Relaxed surfaces of BaNbReO7 (R-3)

Miller indices refer to the conventional cell with roughly a = 5.4 Å, c = 36.8 Å. A slab's termination, or an adsorbate's site, needn't be the most stable one. Unless it was free, the lattice is the bulk crystal's, which may come from another functional.

A (10-17) slab (6 Ba, 6 Nb, 42 O and 6 Re atoms), relaxed in r2SCAN with the first 20 atoms held:
60
Lattice="5.4277 0 0 -2.7138 16.4086 0 0 0 25.7271" pbc="T T F"
O 0 9.763 11.396
O 1.068 2.745 11.742
O -0.028 6.905 11.835
O -0.592 16.281 11.847
O 1.358 12.439 12.107
O -1.386 12.471 12.143
Nb 2.714 1.592 12.42
O 3.768 3.43 12.504
Re 0 8.462 12.565
Ba 2.714 5.946 12.719
Ba 2.714 15.002 13.008
O 4.374 1.109 13.223
Re 0 12.486 13.162
Nb 0 2.948 13.307
O -1.358 8.509 13.62
O 1.386 8.477 13.584
O 0.592 4.667 13.88
O 0.028 14.043 13.893
O 1.646 1.795 13.985
O 0 11.185 14.331
O 1.766 3.884 7.648
O 2.178 6.684 7.839
O 3.912 8.895 8.21
O 2.204 13.432 8.247
O 1.275 16.19 8.403
Re 2.526 5.17 8.535
O 4.241 4.879 8.588
O 1.187 9.479 8.662
O 1.161 0.267 8.876
Nb 2.704 14.908 9.082
Ba 0.055 2.623 9.325
Re 2.743 9.277 9.385
Ba 0.258 11.93 9.574
O -0.965 14.417 9.766
Nb 0.03 16.217 9.805
O 3.111 10.883 9.968
O 1.892 5.076 10.15
O 3.226 1.594 10.398
O 1.636 15.01 10.618
O 2.732 8.114 10.698
O 2.695 12.835 15.029
O 3.792 5.938 15.109
O 4.916 2.945 15.33
O -1.892 15.872 15.577
O 2.317 10.066 15.759
Nb -0.03 4.731 15.922
O 0.965 6.531 15.961
Ba -0.258 9.019 16.153
Re 2.685 11.671 16.342
Ba 2.658 1.917 16.402
Nb 2.724 6.041 16.645
O 1.553 4.273 16.851
O -1.187 11.469 17.065
O 1.187 16.07 17.139
Re -2.526 15.779 17.192
O 4.153 4.758 17.324
O 3.223 7.517 17.48
O 1.515 12.054 17.517
O -2.178 14.265 17.888
O 0.948 0.656 18.079

A (10-14) slab (6 Ba, 6 Nb, 42 O and 6 Re atoms), relaxed in r2SCAN with the first 22 atoms held:
60
Lattice="5.4277 0 0 0 13.7196 0 0 0 28.8056" pbc="T T F"
O 4.042 2.533 12.124
O 1.386 12.023 12.5
O 4.069 12.045 12.543
O 4.836 6.292 12.809
Re 0 2.288 13.113
O 3.782 9.097 13.439
Ba 2.714 4.76 13.605
Nb 0 7.808 13.801
O 0 0.732 13.912
O 0.028 3.607 14.217
O 1.054 9.565 14.351
O 1.66 7.138 14.455
O 2.686 13.096 14.589
O 2.714 2.251 14.893
Nb 2.714 8.894 15.005
Ba 0 11.943 15.2
O 4.359 7.606 15.367
Re 2.714 0.696 15.692
O 3.306 10.41 15.997
O 1.328 4.68 16.305
O 4.072 4.658 16.263
O 4.1 0.451 16.682
O 3.302 13.109 7.059
O 0.951 0.44 8.167
Re 2.579 13.667 8.492
O 2.164 4.471 8.635
O 3.389 1.382 9.063
O 1.186 7.093 9.426
Ba 0.215 2.783 9.524
O 2.613 12.404 9.702
Nb 2.635 5.732 9.794
O 3.781 7.532 10.152
O 4.412 5.093 10.296
O 5.383 11.09 10.293
Nb 5.391 6.824 10.828
O 0.011 0.223 10.895
Ba 2.685 9.856 11.081
O 1.599 5.396 11.299
Re 0 12.324 11.514
O 0.562 8.333 11.869
O 1.367 2.498 12.075
O 1.347 0.485 16.73
O 2.152 8.37 16.937
Re 2.713 4.379 17.292
O 1.114 11.307 17.506
Ba 0.029 6.847 17.725
O 2.703 2.76 17.91
Nb 2.75 9.879 17.978
O 2.758 5.612 18.512
O 3.73 11.61 18.509
O 4.36 9.17 18.653
Nb 0.079 10.971 19.011
O 0.101 4.298 19.104
Ba 2.499 0.2 19.282
O 1.528 9.61 19.38
O 4.753 1.601 19.743
O 0.55 12.232 20.17
Re 0.135 3.035 20.314
O 1.763 2.544 20.639
O 4.839 3.594 21.747

A (1 0 -1 10) slab (8 Ba, 8 Nb, 56 O and 8 Re atoms), relaxed in r2SCAN with the first 40 atoms held:
80
Lattice="5.4277 0 0 0 19.8606 0 0 0 29.9924" pbc="T T F"
Re 2.714 1.8 12.168
O 3.782 15.888 12.364
O 2.742 7.527 12.492
Ba 0 19.211 12.763
O 4.836 13.078 12.973
O 1.054 16.696 12.994
O 1.356 2.032 13.198
O 4.1 1.994 13.169
Nb 0 14.871 13.235
O 2.714 4.791 13.427
O 0 6.583 13.677
O 1.358 9.342 13.906
O 4.042 9.38 13.935
Nb 2.714 16.363 13.869
O 1.66 14.538 14.11
O 3.306 18.156 14.131
Ba 2.714 12.024 14.341
O 5.4 3.846 14.612
O 4.359 15.347 14.74
Re 0 9.574 14.936
Re 0 5.508 15.057
O 1.068 19.596 15.252
O 0.028 11.236 15.381
Ba 2.714 3.059 15.651
O 3.768 0.544 15.882
O 2.122 16.787 15.862
O 1.386 5.702 16.057
O 4.069 5.74 16.087
Nb 2.714 18.58 16.123
O 0 8.5 16.316
O 2.714 10.291 16.565
Nb 0 0.211 16.758
O 1.328 13.088 16.824
O 4.072 13.05 16.794
O 0.592 2.004 17.019
O 4.374 18.246 16.999
Ba 0 15.732 17.229
O 2.686 7.555 17.5
O 1.646 19.055 17.629
Re 2.714 13.283 17.824
O 5.383 18.767 7.326
O 4.829 16.357 8.703
Re 0.249 17.88 8.743
O 1.942 17.503 8.875
O 1.318 12.339 9.625
O 2.228 9.562 10.009
O 3.918 12.861 9.97
Ba 2.767 15.196 9.965
O 5.191 18.783 10.144
Nb 2.726 11.175 10.533
O 2.719 2.912 10.869
O 1.399 5.701 11.007
Nb 0.059 12.613 11.002
O 4.193 5.694 11.078
O 4.481 10.834 11.298
O 0.532 14.481 11.25
Ba 0.158 8.275 11.525
O 2.661 0.138 11.623
Re 2.772 5.856 12.023
O 1.649 11.594 12.011
O 3.779 3.488 17.982
Re 2.656 9.226 17.969
O 2.767 14.944 18.369
Ba 5.269 6.807 18.467
O 4.896 0.601 18.742
O 0.947 4.248 18.694
O 1.234 9.388 18.915
Nb 5.368 2.469 18.991
O 4.029 9.381 18.986
O 2.709 12.17 19.123
Nb 2.702 3.907 19.459
O 0.237 16.16 19.849
O 1.509 2.222 20.023
O 3.2 5.52 19.984
Ba 2.661 19.747 20.027
O 4.109 2.743 20.368
O 3.486 17.44 21.117
Re 5.178 17.063 21.25
O 0.598 18.586 21.29
O 0.045 16.176 22.667

A (01-12) slab (6 Ba, 6 Nb, 42 O and 6 Re atoms), relaxed in r2SCAN with the first 20 atoms held:
60
Lattice="5.4277 0 0 0 12.6003 0 0 0 28.8933" pbc="T T F"
O 3.306 1.067 12.453
Ba 0 2.742 12.874
O 2.686 4.01 13.182
O 1.358 8.019 13.387
O 4.042 8.007 13.433
O 0 5.473 13.575
Nb 2.714 12.009 13.636
O 4.374 11.073 13.68
Re 0 7.167 14.01
O 1.068 0.613 14.22
O 1.646 10.818 14.673
Re 2.714 4.265 14.883
O 3.768 0.358 15.213
O 2.714 5.958 15.318
Nb 0 12.022 15.257
O 1.356 3.413 15.507
O 4.1 3.425 15.46
O 0.028 7.422 15.712
Ba 2.714 8.689 16.019
O 4.836 10.365 16.44
O 3.13 8.824 7.327
O 0.623 2.051 7.919
O 5.125 5.315 8.535
Ba 2.519 3.809 8.621
Re 2.323 8.346 8.746
O 0.707 8.951 8.735
O 2.314 6.592 8.861
Nb 0.229 1.042 9.341
O 1.658 12.31 9.335
O 3.867 1.861 9.745
O 3.086 9.026 10.154
O 4.471 12.07 10.153
Re 5.235 5.542 10.253
Nb 2.898 0.369 10.674
O 1.238 1.816 10.697
O 1.155 4.619 10.814
O 5.322 7.176 10.81
O 3.852 4.75 10.895
Ba 5.423 9.87 11.347
O 2.171 11.474 11.884
O 0.543 12.557 17.009
Ba 2.719 1.561 17.546
O 4.29 6.682 17.999
O 2.82 4.255 18.083
O 1.559 6.812 18.079
O 1.476 9.616 18.196
Nb 5.244 11.062 18.219
Re 2.907 5.89 18.641
O 5.056 2.405 18.739
O 3.67 11.961 18.74
O 4.274 9.57 19.148
Nb 2.485 10.39 19.552
O 1.055 11.722 19.559
O 0.4 4.839 20.032
Re 0.39 3.086 20.147
O 2.007 2.48 20.159
Ba 0.194 7.622 20.272
O 3.016 6.116 20.359
O 2.091 9.38 20.974
O 5.012 2.607 21.566

A (0001) slab (2 Ba, 2 Nb, 14 O and 2 Re atoms), relaxed in r2SCAN with the first 8 atoms held:
20
Lattice="5.4277 0 0 -2.7138 4.7005 0 0 0 28.9081" pbc="T T F"
O 1.646 0.267 13.351
O 4.374 1.292 13.351
O 2.122 3.142 13.351
Nb 2.714 1.567 14.246
Nb 0 0 14.662
O 3.768 0.275 15.557
O 1.068 1.3 15.557
O 3.306 3.125 15.557
O 0 0 7.529
Re 0 0 9.223
O 3.803 0.037 9.846
O 0.844 1.389 9.846
O 3.494 3.275 9.846
Ba 0 3.134 11.646
Ba 0 3.134 17.262
O 1.87 0.178 19.062
O 4.339 1.53 19.062
O 1.933 2.992 19.062
Re 2.714 1.567 19.685
O 2.714 1.567 21.379

A (11-20) slab (8 Ba, 8 Nb, 56 O and 8 Re atoms), relaxed in r2SCAN with the first 32 atoms held:
80
Lattice="9.401 0 0 3.1337 12.2044 0 0 0 27.2618" pbc="T T F"
O 3.142 11.101 11.682
O 9.418 4.135 12.246
Nb 1.567 0.208 12.274
Ba 4.701 2.831 12.274
Re 7.834 4.805 12.274
O 4.701 5.65 12.274
O 7.834 6.554 12.274
Re 4.701 7.399 12.274
O 3.116 8.069 12.302
Ba 7.834 9.374 12.274
Nb 10.968 11.996 12.274
O 9.393 1.103 12.866
O 2.867 1.103 13.342
O 6.542 1.103 13.328
O 2.318 4.135 13.63
O 5.517 8.069 13.632
O 10.169 8.069 13.602
O 7.066 4.135 13.66
O 4.967 11.101 13.92
O 10.693 11.101 13.934
O 7.843 11.101 14.396
Nb 6.267 0.208 14.988
Ba 9.401 2.831 14.988
O 4.718 4.135 14.96
Re 3.134 4.805 14.988
O 9.401 5.65 14.988
O 3.134 6.554 14.988
Re 9.401 7.399 14.988
O 7.817 8.069 15.016
Ba 3.134 9.374 14.988
Nb 6.267 11.996 14.988
O 4.692 1.103 15.58
O 10.39 7.617 7.85
O 2.129 4.215 8.022
O 10.397 11.269 8.439
O 7.692 7.493 8.605
O 4.997 10.968 8.644
O 4.784 4.349 8.942
Re 9.287 7.163 9.094
Re 3.17 4.786 9.276
O 4.587 0.792 9.423
O 9.408 5.462 9.518
O 3.069 6.51 9.518
Ba 2.856 9.396 9.51
O 7.808 10.498 9.678
Nb 6.254 11.627 9.713
Nb 9.302 11.862 9.686
Ba 9.535 2.815 9.851
O 9.706 8.149 10.467
O 1.918 0.986 10.573
O 7.343 0.94 10.663
O 2.663 3.911 10.706
O 7.029 4.124 10.903
O 5.479 8.016 10.866
O 9.782 10.828 11.324
O 5.898 10.977 11.461
O 1.937 1.227 15.801
O 7.453 1.376 15.938
O 2.355 4.188 16.396
O 10.206 8.08 16.359
O 5.171 8.293 16.556
O 9.892 11.264 16.599
O 5.916 11.218 16.689
O 7.53 4.055 16.794
Ba 7.7 9.389 17.411
Nb 1.58 0.577 17.549
Nb 7.933 0.342 17.576
O 9.427 1.706 17.583
O 4.765 5.694 17.744
O 7.827 6.743 17.744
Ba 4.978 2.809 17.752
O 3.247 11.412 17.839
Re 4.665 7.418 17.986
Re 7.948 5.041 18.168
O 3.05 7.855 18.319
O 2.837 1.237 18.618
O 9.544 4.711 18.656
O 6.838 0.935 18.823
O 5.705 7.99 19.24
O 6.845 4.587 19.412

A (2-1-13) slab (8 Ba, 8 Nb, 56 O and 8 Re atoms), relaxed in r2SCAN with the first 35 atoms held:
80
Lattice="9.401 0 0 -1.5668 12.5025 0 0 0 28.7119" pbc="T T F"
O 3.116 7.294 11.929
Re 4.701 6.634 12.047
O 7.834 5.809 12.231
O 4.701 4.927 12.427
Re 7.834 4.102 12.61
O 0.017 3.442 12.729
O 1.292 10.608 12.864
O 4.967 10.604 12.85
Ba 4.701 2.174 13.039
O 0.768 7.576 13.198
O 5.517 7.582 13.228
O 7.843 10.708 13.315
Nb 0 12.116 13.608
Nb 6.267 11.71 13.699
O -0.008 0.617 13.992
O 2.318 3.742 14.079
O 7.066 3.748 14.109
Ba 3.134 9.15 14.268
O 6.542 0.717 14.443
O 2.867 0.72 14.457
O 7.817 7.883 14.578
Re 0 7.223 14.697
O 3.134 6.398 14.88
O 0 5.516 15.076
Re 3.134 4.691 15.26
O 4.718 4.031 15.378
O 0.267 11.193 15.499
O 5.992 11.197 15.514
Ba 0 2.763 15.688
O 5.469 8.165 15.847
O 0.816 8.172 15.877
O 3.142 11.297 15.964
Nb 6.267 0.203 16.257
Nb 1.567 12.299 16.348
O 4.692 1.206 16.641
O 0.745 5.983 7.662
O 7.397 5.91 8.152
O 1.911 2.813 8.557
Re -0.466 5.793 8.868
O 4.637 3.212 9.137
Ba 2.318 8.047 9.502
Re 3.043 3.598 9.601
O 2.837 5.337 9.623
O -0.304 4.273 9.7
O 5.58 10.91 9.661
O -0.195 7.139 9.973
O 0.664 10.151 9.97
O 5.502 6.979 10.556
Ba 0.046 1.672 10.663
O 4.621 0.065 10.869
O 3.193 10.021 10.958
Nb 4.67 11.462 11.044
Nb 1.615 11.167 11.119
O 2.721 2.93 11.177
O 7.014 3.157 11.411
O 1.841 0.106 11.722
O 7.515 0.184 11.843
Ba 7.835 8.552 11.861
O 1.98 1.433 16.777
O 2.328 4.407 16.75
O 7.351 1.691 16.889
O 7.745 4.516 17.189
O 3.107 8.393 17.23
Re 4.706 7.795 17.36
Ba 7.615 10.081 17.477
O 4.689 6.074 17.644
O 7.887 7.312 17.779
O 5.46 11.962 17.922
O 1.04 11.906 18.097
O 0.056 2.276 18.371
Re 7.983 5.691 18.449
Ba 4.984 3.336 18.453
Nb 1.619 1.122 18.627
O 5.538 8.682 18.592
Nb 7.954 1.033 18.685
O 0.109 5.479 19.169
O -1.476 12.397 19.202
O 2.839 2.029 19.533
O 6.735 5.391 19.608
O 6.821 1.839 19.769

A (2-1-13) slab (12 Ba, 12 Nb, 84 O and 12 Re atoms), relaxed in r2SCAN with the first 37 atoms held:
120
Lattice="9.401 0 0 -1.5668 12.5025 0 0 0 34.0101" pbc="T T F"
O 7.817 7.883 14.578
Re 0 7.223 14.697
O 3.134 6.398 14.88
O 0 5.516 15.076
Re 3.134 4.691 15.26
O 4.718 4.031 15.378
O 0.267 11.193 15.499
O 5.992 11.197 15.514
Ba 0 2.763 15.688
O 5.469 8.165 15.847
O 0.816 8.172 15.877
O 3.142 11.297 15.964
Nb 6.267 0.203 16.257
Nb 1.567 12.299 16.348
O 4.692 1.206 16.641
O 7.018 4.331 16.728
O 2.366 4.337 16.758
Ba 7.834 9.739 16.917
O 1.842 1.306 17.092
O 7.568 1.309 17.106
O 3.116 8.472 17.227
Re 4.701 7.812 17.346
O 7.834 6.987 17.529
O 4.701 6.105 17.725
Re 7.834 5.28 17.909
O 0.017 4.62 18.027
O 4.967 11.783 18.148
O 1.292 11.786 18.163
Ba 4.701 3.352 18.337
O 0.768 8.754 18.497
O 5.517 8.761 18.526
O 7.843 11.886 18.613
Nb 1.567 0.792 18.907
Nb 7.834 0.386 18.997
O -0.008 1.795 19.29
O 2.318 4.92 19.377
O 7.066 4.927 19.407
O 0.716 5.905 7.647
O 7.319 5.909 7.904
O 1.664 2.398 8.745
O 4.457 2.809 8.679
Re -0.609 5.707 8.733
Re 3.008 3.222 9.473
O 8.841 4.16 9.517
O 2.787 4.948 9.455
Ba 2.253 7.693 9.582
O -0.372 6.993 9.915
O 0.718 9.825 10.14
O 5.818 10.082 10.129
O 5.144 6.758 10.289
Ba 0.017 1.498 10.81
O 3.14 12.063 10.756
O 3.034 2.664 11.121
Nb 4.734 10.953 11.223
O 6.952 2.999 11.348
O 3.197 9.601 11.337
Nb 1.664 10.878 11.258
Ba 7.687 8.598 11.723
O 0.342 12.348 11.722
O 5.883 12.43 11.813
Re 4.621 6.372 11.886
O 2.918 6.629 11.899
O 7.539 5.807 12.03
O 4.954 4.727 12.347
O -0.007 3.657 12.411
Re 7.727 4.12 12.421
O 5.349 7.513 12.956
O 5.124 10.375 13.034
O 0.699 7.537 13.141
O 1.326 10.491 13.095
Ba 4.719 2.155 13.201
O 7.879 10.671 13.398
Nb 6.321 11.781 13.749
Nb 0.046 11.988 13.656
O 0.024 0.649 13.777
O 7.151 3.743 13.995
O 2.342 3.755 14.035
O 2.853 0.703 14.382
O 6.601 0.724 14.392
Ba 3.205 9.082 14.428
O 2.971 1.829 19.615
O 6.505 1.806 19.672
Ba 3.232 10.295 19.706
O 7.894 9.236 20.032
O 3.261 7.507 20.075
Re 0.048 8.493 20.055
O -0.064 6.782 20.336
Re 3.109 5.853 20.604
O 0.241 12.348 20.688
O 5.986 12.261 20.731
O 4.651 5.113 20.862
Ba -0.076 4.11 21.075
O 1.056 9.277 21.213
O 3.132 12.415 21.179
Nb 6.193 1.24 21.525
Nb 3.09 0.947 21.595
O 4.8 9.659 21.8
O 4.661 2.26 22.004
O 1.943 2.567 22.003
O 2.178 5.704 22.041
O 7.329 2.747 22.13
O 7.528 5.636 22.541
Ba 7.329 11.088 22.755
O 7.796 8.438 23.083
O 6.946 0.519 23.18
O 4.564 7.196 23.243
O 2.58 0.525 23.328
Re 4.412 8.93 23.347
O 0.008 3.387 23.649
Ba 4.951 4.425 23.774
Re 7.903 6.824 23.764
O 2.823 9.338 23.793
Nb 7.906 2.125 23.91
Nb 1.564 2.216 23.861
O 0.082 6.571 24.342
O 0.04 0.977 24.4
O 5.534 9.63 24.459
O 2.77 3.108 24.795
O 6.783 2.918 25.016
O 6.764 6.562 25.03

A (11-26) slab (10 Ba, 10 Nb, 70 O and 10 Re atoms), relaxed in r2SCAN with the first 44 atoms held:
100
Lattice="9.401 0 0 3.1337 13.3569 0 0 0 29.7992" pbc="T T F"
O 9.401 2.957 12.236
Nb 10.968 9.858 12.335
Nb 4.701 10.239 12.504
O 3.134 3.783 12.604
O 2.366 1.01 12.887
O 7.018 1.022 12.859
Re 9.401 4.555 12.947
O 7.817 5.156 13.245
O 3.125 10.816 13.409
O 4.967 8.372 13.475
O 10.693 8.366 13.488
Ba 7.834 12.635 13.57
Ba 3.134 6.359 13.749
O 6.001 10.623 13.844
O 9.676 10.629 13.831
O 7.843 8.178 13.91
O 9.418 0.481 14.075
Re 7.834 1.082 14.373
O 5.469 4.628 14.433
O 10.217 4.615 14.46
O 4.701 1.854 14.716
Nb 6.267 8.756 14.815
Nb 9.401 9.136 14.984
O 7.834 2.68 15.083
O 5.451 13.276 15.339
Re 4.701 3.452 15.427
O 10.2 13.264 15.367
O 3.116 4.053 15.724
O 7.826 9.713 15.889
O 5.992 7.263 15.968
O 9.668 7.269 15.955
Ba 3.134 11.532 16.05
Ba 7.834 5.256 16.229
O 4.976 9.526 16.311
O 10.701 9.52 16.324
O 3.142 7.075 16.39
O 7.852 12.735 16.555
O 5.517 3.513 16.94
O 10.169 3.525 16.912
Re 6.267 13.336 16.852
O 9.401 0.752 17.196
Nb 10.968 7.653 17.295
Nb 4.701 8.033 17.464
O 3.134 1.577 17.563
O 6.951 3.579 7.802
O 9.755 3.448 8.009
O 3.458 6.097 8.377
O 5.326 11.726 8.729
Re 8.3 3.532 8.885
O 9.892 12.525 8.877
Ba 5.449 1.443 8.997
O 7.898 10.325 9.197
O 6.015 6.47 9.49
O 4.699 3.931 9.703
Re 4.485 5.672 9.665
O 8.016 2.038 9.78
O 8.311 4.899 9.944
Nb 6.302 11.068 10.005
Nb 9.309 11.355 10.103
O 2.22 2.148 10.379
O 7.785 12.277 10.823
O 9.698 9.472 10.943
O 5.85 9.459 10.979
Ba 9.416 0.203 11.24
O 3.797 6.18 11.164
Ba 7.829 7.573 11.179
O 3.135 9.314 11.488
O 10.619 11.744 11.49
O 5.114 11.838 11.522
O 4.708 1.663 11.559
Re 3.091 2.207 11.869
O 10.193 5.71 11.936
Re 9.444 2.327 17.93
O 5.476 12.181 17.864
O 7.827 2.871 18.24
O 5.049 6.148 18.309
O 10.554 6.054 18.277
O 3.133 8.577 18.311
Ba 3.119 4.331 18.559
Ba 7.839 10.318 18.62
O 11.871 11.712 18.636
O 9.818 8.433 18.82
O 5.97 8.419 18.857
O 7.883 5.615 18.977
O 0.913 2.387 19.42
Nb 6.36 6.537 19.696
Nb 9.366 6.823 19.794
O 7.357 12.992 19.855
O 4.518 2.497 20.019
O 7.836 0.604 20.096
Re 11.184 12.219 20.135
O 9.653 11.422 20.309
O 7.771 7.567 20.602
Ba 7.086 3.092 20.802
Re 4.234 1.002 20.914
O 5.776 5.366 20.922
O 10.342 6.165 21.07
O 2.809 11.795 21.422
O 2.78 1.086 21.791
O 5.584 0.955 21.998

A (10-11) slab (6 Ba, 6 Nb, 42 O and 6 Re atoms), relaxed in r2SCAN with the first 40 atoms held:
60
Lattice="5.4277 0 0 -2.7138 12.3046 0 0 0 33.4607" pbc="T T F"
O 1.054 0.86 12.432
O -1.386 7.906 12.61
O 1.358 7.9 12.562
O 1.646 10.977 12.721
Nb 2.714 0.007 12.819
Re 0 7.339 13.457
O 0 5.604 13.68
O 2.686 4.099 13.855
Ba 0 2.808 14.039
O 3.306 1.096 14.267
O -0.592 11.209 14.531
Ba 2.714 9.497 14.76
O 0.028 8.205 14.943
O 2.714 6.7 15.119
Re 2.714 4.966 15.341
Nb 0 12.298 15.98
O 1.068 1.328 16.077
O 1.356 4.405 16.236
O 4.1 4.399 16.189
O 1.66 11.445 16.367
O 3.768 1.458 17.094
O -1.356 8.498 17.224
O 1.328 8.504 17.272
O -1.068 11.575 17.383
Nb 0 0.605 17.481
Re 2.714 7.938 18.119
O 2.714 6.203 18.342
O -0.028 4.698 18.518
Ba 2.714 3.406 18.701
O 0.592 1.694 18.929
O 2.122 11.808 19.194
Ba 0 10.095 19.422
O 2.742 8.804 19.605
O 0 7.299 19.781
Re 0 5.564 20.004
Nb 0 0.592 20.642
O 3.782 1.926 20.739
O 1.386 4.997 20.851
O 4.069 5.004 20.898
O -1.054 12.043 21.029
O 2.974 5.485 8.167
O 3.453 7.922 9.541
Re 2.702 6.332 9.619
O 0.987 6.623 9.822
O 2.22 11.009 9.853
Ba 0.279 9.159 10.203
O 3.314 5.425 10.936
Nb 2.672 11.763 11.402
O 3.865 0.809 11.556
O -1.015 10.886 11.715
O 1.015 2.017 21.746
O 1.563 12.094 21.905
Nb 2.756 1.14 22.059
O 2.114 7.478 22.525
Ba -0.279 3.744 23.258
O 3.208 1.894 23.607
O -0.987 6.28 23.639
Re 2.725 6.571 23.842
O 1.975 4.982 23.92
O 2.454 7.418 25.294

A (01-15) slab (6 Ba, 6 Nb, 42 O and 6 Re atoms), relaxed in r2SCAN with the first 28 atoms held:
60
Lattice="5.4277 0 0 2.7138 14.5025 0 0 0 29.4737" pbc="T T F"
O 4.836 8.5 12.156
O 1.328 4.666 12.516
O 4.072 4.692 12.475
Re 5.428 0.658 12.718
Re 2.714 3.688 12.8
O 4.1 14.182 13.002
O 6.783 14.156 13.043
O 6.02 10.348 13.362
O 5.428 2.13 13.662
O 1.66 7.501 13.713
Nb 5.428 8.403 13.965
Ba 2.714 11.806 14.288
O 2.742 3.395 14.496
O 4.359 6.947 14.576
O 3.782 9.362 14.898
O 5.4 12.913 14.978
Ba 5.428 4.503 15.186
Nb 2.714 7.906 15.508
O 6.481 8.808 15.761
O 2.714 14.179 15.811
O 2.122 5.961 16.112
O 1.358 2.153 16.431
O 4.042 2.127 16.471
Re 5.428 12.621 16.673
Re 5.428 1.148 16.756
O 4.069 11.617 16.998
O 6.814 11.643 16.958
O 3.306 7.809 17.318
O 5.339 5.182 7.484
Re 5.109 5.007 9.163
O 3.381 12.735 9.395
O 3.397 5.075 9.532
O 5.771 3.511 9.675
O 5.843 6.355 10.014
O 4.375 10.06 9.966
Nb 2.953 11.322 10.403
Ba 5.338 14.204 10.51
O 7.191 9.552 10.698
O 5.404 0.925 11.009
O 6.566 11.96 10.993
Ba 2.717 7.067 11.197
Nb 5.616 10.253 11.45
O 2.718 2.191 11.895
O 3.934 11.602 11.95
O 4.208 4.707 17.524
O 5.424 14.117 17.579
Nb 2.526 6.056 18.023
Ba 5.425 9.242 18.277
O 5.451 0.882 18.465
O 1.575 4.349 18.481
O 6.378 6.757 18.776
Ba 2.804 2.105 18.964
Nb 5.189 4.987 19.07
O 3.766 6.249 19.508
O 2.299 9.954 19.46
O 7.798 12.798 19.799
O 4.744 11.234 19.942
O 4.761 3.574 20.078
Re 3.033 11.302 20.311
O 2.802 11.127 21.99

A (01-15) slab (10 Ba, 10 Nb, 70 O and 10 Re atoms), relaxed in r2SCAN with the first 28 atoms held:
100
Lattice="5.4277 0 0 2.7138 14.5025 0 0 0 37.385" pbc="T T F"
O 2.122 5.961 16.112
O 1.358 2.153 16.431
O 4.042 2.127 16.471
Re 5.428 12.621 16.673
Re 5.428 1.148 16.756
O 4.069 11.617 16.998
O 6.814 11.643 16.958
O 3.306 7.809 17.318
O 5.428 14.093 17.618
O 4.374 4.961 17.669
Nb 2.714 5.863 17.921
Ba 5.428 9.267 18.244
O 5.455 0.856 18.451
O 1.646 4.408 18.531
O 6.496 6.823 18.854
O 2.686 10.374 18.934
Ba 2.714 1.963 19.141
Nb 5.428 5.367 19.464
O 3.768 6.269 19.716
O 5.428 11.64 19.767
O 4.836 3.422 20.067
O 4.042 14.09 20.427
O 6.786 14.116 20.387
Re 2.714 10.082 20.629
Re 5.428 13.112 20.712
O 4.1 9.104 20.914
O 6.783 9.078 20.954
O 6.02 5.27 21.273
O 5.363 5.316 7.213
Re 5.18 5.116 8.895
O 3.481 5.189 9.317
O 5.838 3.604 9.362
O 3.317 12.671 9.467
O 5.948 6.445 9.746
O 4.276 9.963 10.009
Nb 2.869 11.273 10.483
Ba 5.296 14.142 10.512
O 7.113 9.502 10.616
O 5.389 0.949 10.886
Ba 2.771 7.081 11.039
O 6.506 11.878 11.069
Nb 5.542 10.114 11.438
O 2.857 2.196 11.742
O 1.483 4.699 12.019
O 3.888 11.49 12.021
O 4.912 8.372 12.181
O 4.203 4.728 12.274
Re 2.809 3.748 12.548
Re 5.347 0.769 12.608
O 6.733 14.236 12.968
O 4.042 14.363 12.988
O 6.072 10.236 13.364
O 5.318 2.263 13.505
O 1.708 7.441 13.749
Nb 5.521 8.423 14.042
O 2.65 3.576 14.263
Ba 2.658 11.761 14.373
O 4.413 6.936 14.648
O 3.82 9.358 14.902
O 5.401 12.919 14.978
Ba 5.451 4.526 15.16
Nb 2.781 7.868 15.488
O 6.534 8.825 15.772
O 2.707 14.183 15.808
O 1.608 2.406 21.613
O 2.721 11.55 21.577
Nb 5.361 3.362 21.897
Ba 2.691 6.704 22.225
O 5.454 12.814 22.407
O 4.321 1.872 22.483
O 3.729 4.295 22.737
Ba 2.769 13.972 23.012
O 5.491 7.654 23.122
Nb 2.62 2.807 23.343
O 1.006 3.79 23.636
O 2.823 8.967 23.88
O 2.07 0.994 24.021
O 6.813 11.37 24.397
O 4.122 11.497 24.417
Re 5.332 7.483 24.837
Re 2.795 10.461 24.777
O 3.938 6.503 25.111
O 3.229 2.859 25.204
O 1.231 6.532 25.366
O 6.967 14.243 25.364
O 5.284 9.034 25.643
Nb 2.599 1.116 25.947
Ba 5.371 4.15 26.346
O 4.35 13.855 26.316
O 2.753 10.281 26.499
O 1.029 1.728 26.769
Ba 5.559 11.591 26.873
Nb 7.986 14.46 26.902
O 3.865 1.268 27.376
O 2.194 4.786 27.64
O 7.538 13.062 27.918
O 2.304 7.627 28.023
O 4.661 6.042 28.068
Re 2.961 6.115 28.49
O 2.779 5.915 30.172
